Relaxed point defects in Cs2GeAs2 (Ibam)

Each is one defect in a periodic cell, named by the atoms that it adds and removes. Nearby atoms may have rearranged, and its site needn't be the most stable one. Unless it was free, the lattice is the bulk crystal's, which may come from another functional.

As in place of one Cs atom (As21Cs19Ge10, charge -3, atomic moments summing to 0.4 μB), loosely relaxed in r2SCAN:
50
Lattice="-3.8395 7.3413 9.9634 3.8395 7.3413 -9.9634 -11.5184 7.3413 -3.3211" pbc="T T T"
Ge -7.786 14.603 -11.589
Cs -1.276 9.562 -9.981
As 2.301 8.442 -9.885
Cs -5.168 12.603 -9.933
As -8.927 13.244 -9.819
Ge -7.698 14.74 -8.277
As -2.435 8.634 -6.698
Cs 1.298 9.415 -6.628
Cs -2.555 12.516 -6.615
As -6.391 13.495 -6.589
As -8.858 16.198 -6.626
Cs -6.251 9.584 -6.544
Cs -9.989 12.493 -6.426
As -9.94 8.989 -5.809
Ge -3.63 7.303 -5.009
Ge -7.646 14.88 -4.945
As -8.667 9.48 -3.914
Cs -6.663 5.798 -3.411
As -2.468 5.859 -3.376
As -4.647 8.786 -3.374
Cs -5.486 12.394 -3.374
Cs -1.095 9.498 -3.302
As -1.242 13.285 -3.349
As -8.921 13.551 -3.3
As -6.402 16.22 -3.287
Cs -10.288 16.875 -3.247
As -10.575 20.444 -3.228
Ge -3.661 7.284 -1.717
Ge -7.669 14.835 -1.658
Cs -6.735 9.371 -0.61
As -5.101 6.003 -0.177
Cs -10.165 12.456 -0.153
Cs -1.206 4.961 -0.053
Cs -2.696 12.367 -0.112
As -6.479 13.357 -0.057
As -2.47 8.554 0.011
As -10.358 8.68 -0.037
As -8.908 16.099 0.071
Ge -3.875 7.259 1.582
Ge -7.632 14.693 1.651
As -2.757 5.718 3.138
As -5.189 8.585 3.154
Cs -8.896 9.558 3.264
Cs -5.057 12.454 3.259
Cs -12.86 12.82 3.304
As -8.838 13.354 3.32
Cs -1.402 9.311 3.547
Ge -3.755 7.293 4.915
Cs -6.249 9.362 6.585
Ge -3.895 7.294 8.396

Cs in place of one As atom (As19Cs21Ge10, charge +2), loosely relaxed in r2SCAN:
50
Lattice="-3.8395 7.3413 9.9634 3.8395 7.3413 -9.9634 -11.5184 7.3413 -3.3211" pbc="T T T"
Ge -8.029 15.211 -11.303
Cs -1.274 9.508 -9.97
As -8.944 13.442 -9.996
Cs -4.829 12.582 -9.594
Ge -7.609 14.647 -8.237
As -2.638 8.755 -6.69
Cs -6.393 9.457 -6.703
Cs -10.23 12.525 -6.635
As -6.377 13.278 -6.645
As -8.842 15.991 -6.61
Cs -2.405 12.558 -6.537
Cs 1.013 9.674 -6.293
Ge -3.834 7.379 -5.026
Ge -7.588 14.618 -4.979
Cs -10.534 15.883 -3.458
As -5.137 8.673 -3.374
Cs -8.923 9.462 -3.396
Cs -5.036 12.526 -3.382
As -2.557 6.069 -3.341
Cs -1.494 9.584 -3.288
As -8.658 13.11 -3.341
As -1.036 13.32 -3.316
As -6.49 16.073 -3.345
Cs -10.631 19.487 -2.808
Ge -3.858 7.396 -1.705
Ge -7.636 14.673 -1.689
As -1.031 1.307 -0.087
Cs -10.137 12.556 -0.104
Cs -2.865 12.876 -0.075
As -8.903 16.085 -0.109
Cs -1.461 5.077 -0.016
As -5.064 6.027 -0.042
As -2.712 8.826 -0.036
Cs -6.369 9.555 -0.049
As -6.462 13.352 0
As -10.218 8.745 0.084
Ge -3.863 7.399 1.617
Ge -7.696 14.735 1.618
Cs -12.58 12.557 3.021
As -2.545 6.06 3.221
As -5.108 8.688 3.293
Cs -1.323 9.531 3.274
As -8.869 13.337 3.277
Cs -8.878 9.49 3.404
Cs -5.184 12.536 3.352
Ge -3.773 7.371 4.914
As -2.532 8.794 6.481
Cs -6.224 9.436 6.644
Cs -9.957 12.436 6.581
Ge -3.352 7.221 8.174

Cs in place of one As atom (As19Cs21Ge10, charge +4), relaxed in r2SCAN:
50
Lattice="-3.8395 7.3413 9.9634 3.8395 7.3413 -9.9634 -11.5184 7.3413 -3.3211" pbc="T T T"
Ge -7.905 15.02 -11.286
As -8.809 13.252 -10.043
Cs -1.319 9.506 -9.939
Cs -4.912 12.453 -9.606
Ge -7.61 14.585 -8.231
As -2.648 8.718 -6.654
Cs -6.345 9.441 -6.677
As -8.869 15.98 -6.671
Cs -2.488 12.518 -6.56
As -6.4 13.257 -6.614
Cs 1.012 9.528 -6.4
Ge -3.855 7.348 -4.996
Ge -7.632 14.643 -4.991
As -8.778 13.222 -3.351
As -6.527 16.1 -3.367
Cs -10.469 16.18 -3.404
Cs 1.233 5.228 -3.293
As -2.568 6.06 -3.301
As -5.167 8.627 -3.331
Cs -1.492 9.5 -3.276
Cs -8.778 9.648 -3.326
Cs -5.119 12.516 -3.325
Cs -9.998 19.955 -3.295
As -1.066 13.233 -3.23
Ge -7.649 14.696 -1.685
Ge -3.881 7.372 -1.649
Cs -10.1 12.565 -0.14
As -8.906 16.054 -0.065
As -0.856 1.479 -0.006
Cs -1.372 5.192 -0.031
As -5.088 5.997 0.02
As -2.71 8.773 0.025
Cs -6.345 9.533 0.027
Cs -2.811 12.787 0.017
As -6.448 13.357 -0.015
As -10.284 8.763 0.092
Ge -7.692 14.701 1.638
Ge -3.85 7.334 1.661
Cs -12.524 12.465 2.944
Cs -1.252 9.449 3.246
As -2.54 5.937 3.252
Cs -8.927 9.457 3.32
Cs -5.2 12.528 3.348
As -8.882 13.303 3.298
As -5.031 8.635 3.407
Ge -3.727 7.238 4.912
Cs -6.557 9.616 6.475
As -2.556 8.743 6.556
Cs -9.849 12.391 6.635
Ge -4.013 7.659 7.982

Cs in place of one As atom (As19Cs21Ge10, charge +1, atomic moments summing to 0.4 μB), loosely relaxed in r2SCAN:
50
Lattice="-3.8395 7.3413 9.9634 3.8395 7.3413 -9.9634 -11.5184 7.3413 -3.3211" pbc="T T T"
Ge -7.623 14.927 -11.507
Cs -1.311 9.543 -9.978
As -8.812 13.336 -10.022
Cs -4.906 12.762 -9.663
Ge -7.655 14.674 -8.268
As -2.596 8.749 -6.696
Cs -6.383 9.501 -6.706
Cs -10.198 12.479 -6.678
Cs 1.261 9.497 -6.591
Cs -2.407 12.537 -6.57
As -6.393 13.327 -6.638
As -8.951 15.964 -6.597
Ge -3.81 7.407 -5.019
Ge -7.646 14.626 -4.982
As -5.096 8.736 -3.386
Cs -8.926 9.422 -3.391
Cs -1.353 9.596 -3.399
Cs -4.978 12.6 -3.368
Cs -10.694 15.563 -3.426
As -2.542 6.108 -3.316
As -8.572 13.039 -3.317
As -1.13 13.34 -3.294
As -6.63 16.154 -3.348
Cs -10.461 19.147 -3.004
Ge -3.849 7.463 -1.694
Ge -7.652 14.677 -1.682
Cs -10.148 12.564 -0.058
As -8.918 16.081 -0.094
As -1.089 1.393 -0.037
Cs -1.538 5.059 -0.008
As -5.076 6.082 -0.047
As -2.756 8.902 -0.013
Cs -6.415 9.595 -0.041
Cs -2.76 12.897 -0.021
As -6.432 13.386 0.005
As -10.324 8.889 0.169
Ge -3.882 7.438 1.641
Ge -7.688 14.742 1.627
Cs -12.69 12.617 3.066
As -2.582 6.064 3.238
As -5.129 8.7 3.33
Cs -1.356 9.548 3.35
As -8.865 13.354 3.299
Cs -8.915 9.484 3.41
Cs -5.153 12.54 3.354
Ge -3.809 7.373 4.973
As -2.563 8.773 6.549
Cs -9.926 12.492 6.597
Cs -6.232 9.46 6.691
Ge -3.521 7.274 8.335

Cs in place of one As atom (As19Cs21Ge10, charge +3, atomic moments summing to 0.5 μB), loosely relaxed in r2SCAN:
50
Lattice="-3.8395 7.3413 9.9634 3.8395 7.3413 -9.9634 -11.5184 7.3413 -3.3211" pbc="T T T"
Ge -7.706 14.976 -11.316
As -8.815 13.34 -9.981
Cs -1.318 9.507 -9.939
Cs -4.942 12.559 -9.634
Ge -7.638 14.657 -8.186
As -2.619 8.706 -6.657
Cs -6.36 9.467 -6.69
Cs -2.462 12.508 -6.598
As -6.406 13.296 -6.594
As -8.904 16.006 -6.574
Cs 1.137 9.502 -6.462
Ge -3.845 7.356 -4.999
Ge -7.632 14.641 -4.943
Cs 1.26 5.243 -3.297
As -2.568 6.045 -3.319
As -5.148 8.653 -3.349
Cs -1.428 9.525 -3.325
Cs -8.851 9.556 -3.335
Cs -5.086 12.507 -3.335
As -8.731 13.16 -3.31
As -1.093 13.321 -3.306
Cs -10.491 16.031 -3.334
As -6.509 16.079 -3.313
Cs -10.346 19.727 -3.289
Ge -3.868 7.375 -1.685
Ge -7.639 14.67 -1.651
Cs -10.117 12.589 -0.091
As -8.89 16.067 -0.051
As -0.93 1.326 -0.019
Cs -1.395 5.111 -0.043
As -5.079 5.999 -0.025
As -2.699 8.787 -0.028
Cs -6.374 9.528 -0.001
Cs -2.836 12.798 0.019
As -6.441 13.334 0.015
As -10.308 8.87 0.212
Ge -3.852 7.356 1.609
Ge -7.683 14.701 1.648
Cs -12.591 12.542 2.964
As -2.549 5.989 3.215
Cs -1.283 9.515 3.219
As -5.081 8.65 3.317
As -8.885 13.321 3.305
Cs -8.916 9.475 3.41
Cs -5.187 12.516 3.372
Ge -3.758 7.304 4.87
As -2.569 8.84 6.437
Cs -6.442 9.522 6.529
Cs -9.907 12.409 6.618
Ge -3.779 7.578 8.012

Ge in place of one Cs atom (As20Cs19Ge11, charge +1), relaxed in r2SCAN:
50
Lattice="-3.8395 7.3413 9.9634 3.8395 7.3413 -9.9634 -11.5184 7.3413 -3.3211" pbc="T T T"
Ge -7.618 14.696 -11.54
As -8.889 13.307 -10.003
Cs -1.332 9.557 -9.947
Cs -5.096 12.521 -9.883
Ge -7.672 14.679 -8.292
Cs -2.626 12.533 -6.681
As -8.88 16.067 -6.659
As -2.582 8.718 -6.629
Cs 1.281 9.487 -6.595
As -6.45 13.335 -6.642
Cs -10.163 12.522 -6.543
Cs -6.522 9.429 -6.382
Ge -3.77 7.332 -4.965
Ge -7.65 14.726 -4.974
Ge -9.757 8.809 -3.904
As -1.271 13.204 -3.364
As -2.559 5.956 -3.284
As -4.953 8.696 -3.307
Cs -1.234 9.392 -3.31
Cs -5.265 12.461 -3.314
As -8.878 13.391 -3.318
As -6.414 16.09 -3.327
Cs -10.157 16.89 -3.319
Ge -7.649 14.735 -1.656
Ge -3.778 7.348 -1.635
Cs -6.567 9.435 -0.285
Cs -10.057 12.464 -0.099
As -0.843 1.54 -0.013
Cs -1.186 5.328 0.031
As -5.026 6.008 0.038
As -10.267 8.701 0.017
As -2.602 8.754 0.041
Cs -2.632 12.539 0.034
As -6.393 13.391 0.005
As -8.901 16.057 0.025
Cs -12.736 16.766 0.055
Ge -3.817 7.382 1.678
Ge -7.659 14.714 1.679
Cs -12.686 12.589 3.244
As -2.607 5.936 3.319
Cs -8.94 9.494 3.302
Cs -5.136 12.547 3.332
As -8.867 13.333 3.334
As -5.017 8.707 3.384
Ge -3.848 7.241 4.944
Cs -6.474 9.503 6.584
As -13.942 13.6 6.578
As -2.758 8.784 6.722
Cs -10.161 12.615 6.652
Ge -4.008 7.246 8.213

One Cs vacancy (As40Cs39Ge20, charge -1), relaxed in r2SCAN:
99
Lattice="7.679 -14.6826 0 15.3579 0 6.6422 -11.5184 -7.3413 9.9634" pbc="T T T"
Ge 7.721 -14.633 1.65
Ge 3.856 -7.34 1.654
Cs 12.621 -12.612 3.055
Cs 9.04 -9.557 3.226
As 6.467 -16.046 3.302
Cs 5.142 -12.566 3.309
Cs 1.296 -9.46 3.303
As 5.074 -8.708 3.31
As 2.635 -5.971 3.313
As 10.299 -5.97 3.325
Cs -1.286 -5.206 3.318
Cs 6.406 -5.214 3.318
Cs 2.54 -2.099 3.301
As 6.488 -1.364 3.309
As 8.882 -13.306 3.363
Ge -0.001 -14.677 4.984
Ge 7.668 -14.694 4.981
Ge 15.358 -14.667 4.978
Ge -3.837 -7.327 4.991
Ge 3.853 -7.343 4.972
Ge 11.518 -7.336 4.984
Cs 5.125 -16.81 6.643
Cs 12.798 -16.81 6.63
As 1.236 -16.026 6.643
As 16.569 -16.05 6.644
As -1.221 -13.309 6.641
As 14.134 -13.31 6.632
As 21.798 -13.324 6.642
Cs 2.566 -12.552 6.64
Cs 10.235 -12.574 6.625
Cs -1.264 -9.463 6.628
Cs 6.419 -9.467 6.621
Cs 14.055 -9.484 6.621
As 2.638 -8.713 6.626
As 10.301 -8.707 6.641
As 17.996 -8.713 6.64
As -2.6 -5.965 6.635
As 5.069 -5.976 6.636
Cs 1.305 -5.213 6.632
Cs 8.975 -5.213 6.65
Cs 16.662 -5.196 6.642
As 8.891 -16.063 6.652
As 6.452 -13.328 6.657
Cs 17.927 -12.571 6.653
As -5.026 -8.706 6.659
As 12.739 -5.973 6.651
Cs 12.856 -2.109 6.65
Cs -6.57 -5.269 6.91
Ge 0.015 -14.654 8.309
Ge 7.678 -14.693 8.308
Ge 15.352 -14.681 8.299
Ge -3.763 -7.353 8.31
Ge 3.852 -7.348 8.297
Ge 11.519 -7.342 8.311
As 2.628 -5.981 9.948
Cs 2.485 -16.858 9.962
Cs -5.068 -16.834 9.965
Cs 10.257 -16.806 9.989
Cs 17.91 -16.818 9.978
As 6.468 -16.058 9.976
As -1.195 -16.016 9.964
As 14.139 -16.048 9.969
As -6.454 -13.304 9.961
As 1.253 -13.293 9.965
As 8.902 -13.32 9.967
As 16.572 -13.311 9.96
Cs -2.55 -12.554 9.965
Cs 5.131 -12.558 9.968
Cs 12.803 -12.559 9.961
Cs 1.31 -9.465 9.973
Cs 8.964 -9.469 9.975
Cs -6.433 -9.346 9.962
As -10.281 -8.675 9.965
As -2.554 -8.736 9.97
As 5.063 -8.716 9.955
As 12.738 -8.709 9.967
As -4.907 -5.956 9.966
As 10.3 -5.971 9.977
Cs -1.222 -5.214 9.971
Cs 6.405 -5.228 9.988
Ge 0.018 -14.655 11.619
Ge 7.686 -14.686 11.63
Ge -3.766 -7.351 11.627
Ge 3.837 -7.347 11.627
As 5.051 -5.961 13.248
As 5.075 -20.644 13.301
Cs 8.992 -19.904 13.303
Cs 5.122 -16.808 13.273
As 8.907 -16.051 13.291
As 1.239 -16.024 13.287
As 6.468 -13.315 13.289
Cs 10.24 -12.558 13.294
Cs 2.554 -12.537 13.296
Cs -1.253 -9.456 13.318
Cs 6.382 -9.442 13.304
As 2.634 -8.701 13.304
Cs 12.88 -16.899 13.378
Ge 7.689 -14.683 14.947
Ge 3.887 -7.291 14.957

Ge in place of one As atom (As39Cs40Ge21, charge -1), relaxed in r2SCAN:
100
Lattice="7.679 -14.6826 0 15.3579 0 6.6422 -11.5184 -7.3413 9.9634" pbc="T T T"
Ge 7.664 -14.677 1.66
Ge 3.837 -7.343 1.659
As 6.453 -16.046 3.323
As 8.882 -13.309 3.321
Cs 5.106 -12.553 3.32
Cs 12.863 -12.582 3.273
Cs 1.254 -9.467 3.331
Cs 8.976 -9.469 3.318
As 5.06 -8.707 3.318
As 2.624 -5.973 3.32
As 10.301 -5.979 3.307
Cs -1.314 -5.216 3.332
Cs 6.399 -5.158 3.303
Cs 2.58 -2.115 3.322
As 6.428 -1.346 3.363
Ge 0.001 -14.684 4.993
Ge 7.673 -14.679 4.982
Ge 15.332 -14.654 4.993
Ge 3.845 -7.338 4.981
Ge 11.518 -7.339 4.97
Cs 5.118 -16.832 6.647
Cs 12.83 -16.793 6.635
As 1.226 -16.058 6.641
As 8.89 -16.048 6.643
As 6.461 -13.304 6.642
As 21.812 -13.308 6.637
Cs 2.536 -12.55 6.647
Cs 17.878 -12.557 6.634
Cs 10.26 -12.548 6.639
Cs 6.408 -9.458 6.642
Cs 14.056 -9.476 6.642
As -5.086 -8.684 6.599
As 2.638 -8.711 6.64
As 10.296 -8.705 6.622
As 17.975 -8.712 6.641
As 5.058 -5.964 6.639
As 12.735 -5.962 6.621
As -2.659 -5.936 6.608
Cs 8.967 -5.186 6.62
Cs 16.639 -5.215 6.644
Cs 12.762 -2.123 6.627
As 16.559 -16.03 6.659
As -1.218 -13.32 6.652
As 14.125 -13.294 6.687
Cs -1.345 -9.435 6.674
Cs -6.337 -5.241 6.69
Cs 1.243 -5.238 6.653
Ge 0.007 -14.698 8.301
Ge 7.678 -14.674 8.302
Ge 15.348 -14.671 8.321
Ge -3.794 -7.398 8.334
Ge 3.852 -7.338 8.303
Ge 11.513 -7.328 8.283
As 12.726 -8.686 9.946
As 10.289 -5.949 9.915
Cs -1.251 -19.918 9.966
Cs 2.565 -16.864 9.964
Cs -5.129 -16.809 9.96
Cs 10.233 -16.81 9.964
Cs 17.892 -16.817 9.962
As -1.196 -16.075 9.962
As 6.469 -16.046 9.962
As 14.133 -16.047 9.981
As -6.472 -13.313 9.964
As 1.236 -13.347 9.962
As 8.896 -13.306 9.965
As 16.574 -13.307 9.985
Cs -2.556 -12.587 9.961
Cs 5.127 -12.552 9.966
Cs 12.811 -12.525 9.985
Cs 1.282 -9.494 9.958
Cs -6.365 -9.447 9.961
Cs 8.994 -9.447 9.966
Ge -2.558 -8.815 9.965
As -10.321 -8.711 9.969
As 5.076 -8.701 9.965
As -5.062 -5.99 9.964
As 2.638 -5.966 9.959
Cs -1.343 -5.251 9.967
Cs 6.427 -5.205 9.97
Ge 0.011 -14.698 11.624
Ge 7.683 -14.677 11.624
Ge -3.799 -7.4 11.595
Ge 3.842 -7.34 11.621
Ge 11.493 -7.31 11.609
As 5.021 -20.618 13.32
Cs 8.912 -19.918 13.27
Cs 5.121 -16.836 13.276
Cs 12.816 -16.812 13.281
As 1.226 -16.057 13.287
As 8.899 -16.044 13.287
As 6.462 -13.31 13.284
Cs 2.537 -12.551 13.283
Cs 10.241 -12.495 13.308
Cs 6.428 -9.452 13.285
Cs -1.347 -9.437 13.252
As 2.629 -8.713 13.282
As 5.047 -5.966 13.287
Ge 7.673 -14.681 14.947
Ge 3.835 -7.339 14.944
